Relaxed crystal structures

MgFeAl6Si2O12(BO3)2 (Pmc21), relaxed in r2SCAN+U:
{"group": "Pmc2_1", "cell": {"a": 5.756, "b": 10.359, "c": 11.04}, "sites": [["Mg", "2a", 0, 0.1565, -0.0002], ["Fe", "2b", 0.5, 0.3495, 0.4372], ["Al", "2a", 0, 0.0243, 0.7718], ["Al", "2b", 0.5, 0.4771, 0.6683], ["Al", "4c", 0.2497, 0.248, 0.2184], ["Al", "4c", 0.2495, 0.251, 0.72], ["Si", "2a", 0, 0.1828, 0.4562], ["Si", "2b", 0.5, 0.3132, 0.9832], ["B", "2a", 0, 0.5005, 0.7209], ["B", "2b", 0.5, 0.0025, 0.7185], ["O", "2a", 0, 0.0244, 0.4311], ["O", "2a", 0, 0.1298, 0.1964], ["O", "2a", 0, 0.2039, 0.8192], ["O", "2a", 0, 0.2254, 0.5986], ["O", "2a", 0, 0.3697, 0.2158], ["O", "2b", 0.5, 0.1272, 0.2213], ["O", "2b", 0.5, 0.2756, 0.8402], ["O", "2b", 0.5, 0.2981, 0.6226], ["O", "2b", 0.5, 0.3661, 0.2376], ["O", "2b", 0.5, 0.4714, 0.0099], ["O", "4c", 0.2048, 0.4321, 0.7222], ["O", "4c", 0.2278, 0.2393, 0.3883], ["O", "4c", 0.2717, 0.255, 0.0482], ["O", "4c", 0.2949, 0.0705, 0.7183]]}

Ni3Fe2(SeO3)6·2H2O (P-1), relaxed in r2SCAN+U:
{"group": "P-1", "cell": {"a": 6.484, "b": 8.004, "c": 8.588, "alpha": 85.86, "beta": 80.63, "gamma": 76.13}, "sites": [["Ni", "1a", 0, 0, 0], ["Ni", "2i", 0.1808, 0.3203, 0.7349], ["Fe", "2i", 0.3555, 0.6041, 0.8768], ["H", "2i", 0.1795, 0.524, 0.458], ["H", "2i", 0.3611, 0.3539, 0.4446], ["Se", "2i", 0.1762, 0.2916, 0.1364], ["Se", "2i", 0.2461, 0.9298, 0.6241], ["Se", "2i", 0.3062, 0.7871, 0.2277], ["O", "2i", 0.0338, 0.9447, 0.7725], ["O", "2i", 0.0741, 0.5667, 0.8331], ["O", "2i", 0.1122, 0.6922, 0.3167], ["O", "2i", 0.1681, 0.202, 0.9648], ["O", "2i", 0.2221, 0.4078, 0.5044], ["O", "2i", 0.2695, 0.7979, 0.0286], ["O", "2i", 0.335, 0.4377, 0.073], ["O", "2i", 0.3574, 0.0892, 0.656], ["O", "2i", 0.4203, 0.7494, 0.6926], ["O", "2i", 0.4692, 0.3798, 0.7612]]}

Ni3Fe2(HPO3)4(SeO3)2·2H2O (P-1), relaxed in r2SCAN+U:
{"group": "P-1", "cell": {"a": 6.408, "b": 7.923, "c": 8.803, "alpha": 85.02, "beta": 79.28, "gamma": 76.09}, "sites": [["Ni", "1a", 0, 0, 0], ["Ni", "2i", 0.1943, 0.3243, 0.7373], ["Fe", "2i", 0.3658, 0.6113, 0.8739], ["H", "2i", 0.1721, 0.5372, 0.4636], ["H", "2i", 0.3671, 0.3733, 0.4505], ["H", "2i", 0.2269, 0.2046, 0.2267], ["H", "2i", 0.3167, 0.9032, 0.2649], ["P", "2i", 0.1596, 0.3134, 0.1046], ["Se", "2i", 0.2553, 0.9332, 0.6278], ["P", "2i", 0.2936, 0.7508, 0.2114], ["O", "2i", 0.0501, 0.9471, 0.7792], ["O", "2i", 0.0731, 0.5755, 0.8402], ["O", "2i", 0.1011, 0.6893, 0.3064], ["O", "2i", 0.1681, 0.2078, 0.9655], ["O", "2i", 0.2517, 0.4424, 0.5241], ["O", "2i", 0.2706, 0.7912, 0.0374], ["O", "2i", 0.3236, 0.4333, 0.07], ["O", "2i", 0.369, 0.098, 0.6454], ["O", "2i", 0.44, 0.7534, 0.696], ["O", "2i", 0.4887, 0.381, 0.7718]]}

MnFeGaO4 (Imma), relaxed in r2SCAN+U:
{"group": "Imma", "cell": {"a": 5.982, "b": 6.015, "c": 8.522}, "sites": [["Mn", "4e", 0, 0.25, 0.6237], ["Fe", "4a", 0, 0, 0], ["Ga", "4c", 0.25, 0.25, 0.25], ["O", "8h", 0, 0.029, 0.2392], ["O", "8i", 0.2278, 0.25, 0.0155]]}

Fe3V(PO4)4 (Pm), relaxed in r2SCAN+U:
{"group": "Pm", "cell": {"a": 4.824, "b": 5.812, "c": 9.878, "beta": 89.78}, "sites": [["Fe", "1a", 0, 0, 0], ["Fe", "1a", 0.4215, 0, 0.4985], ["Fe", "1b", 0.5009, 0.5, 0.9522], ["V", "1b", 0.9306, 0.5, 0.4565], ["P", "1a", 0.5537, 0, 0.8206], ["P", "1a", 0.8661, 0, 0.3216], ["P", "1b", 0.0521, 0.5, 0.1301], ["P", "1b", 0.3642, 0.5, 0.6319], ["O", "1a", 0.1759, 0, 0.3459], ["O", "1a", 0.244, 0, 0.8454], ["O", "1a", 0.616, 0, 0.6702], ["O", "1a", 0.8054, 0, 0.1709], ["O", "1b", 0.1103, 0.5, 0.2803], ["O", "1b", 0.3018, 0.5, 0.7817], ["O", "1b", 0.6719, 0.5, 0.6049], ["O", "1b", 0.7429, 0.5, 0.1055], ["O", "2c", 0.2004, 0.2956, 0.0556], ["O", "2c", 0.2158, 0.2957, 0.557], ["O", "2c", 0.7005, 0.2047, 0.895], ["O", "2c", 0.719, 0.2052, 0.3953]]}

CuFe2(PO4)3 (P-1), relaxed in r2SCAN+U:
{"group": "P-1", "cell": {"a": 6.24, "b": 7.889, "c": 8.898, "alpha": 97.43, "beta": 104.28, "gamma": 102.53}, "sites": [["Fe", "2i", 0.76, 0.6824, 0.4182], ["Cu", "2i", 0.4747, 0.9211, 0.24], ["Fe", "2i", 0.9777, 0.2974, 0.0198], ["P", "2i", 0.0128, 1.0115, 0.265], ["P", "2i", 0.2006, 0.5971, 0.3361], ["P", "2i", 0.5272, 0.2996, 0.1276], ["O", "2i", 0.6503, 0.4705, 0.2469], ["O", "2i", 0.2588, 0.4433, 0.4075], ["O", "2i", 0.0737, 0.6966, 0.4259], ["O", "2i", 0.1712, 0.097, 0.4264], ["O", "2i", 0.4369, 0.7262, 0.3453], ["O", "2i", 0.7839, 0.8849, 0.2702], ["O", "2i", 0.5366, 0.1562, 0.232], ["O", "2i", 0.1463, 0.8935, 0.1846], ["O", "2i", 0.3541, 0.729, 0.0027], ["O", "2i", 0.2846, 0.2972, 0.0402], ["O", "2i", 0.9473, 0.1374, 0.1604], ["O", "2i", 0.0657, 0.5374, 0.1577]]}
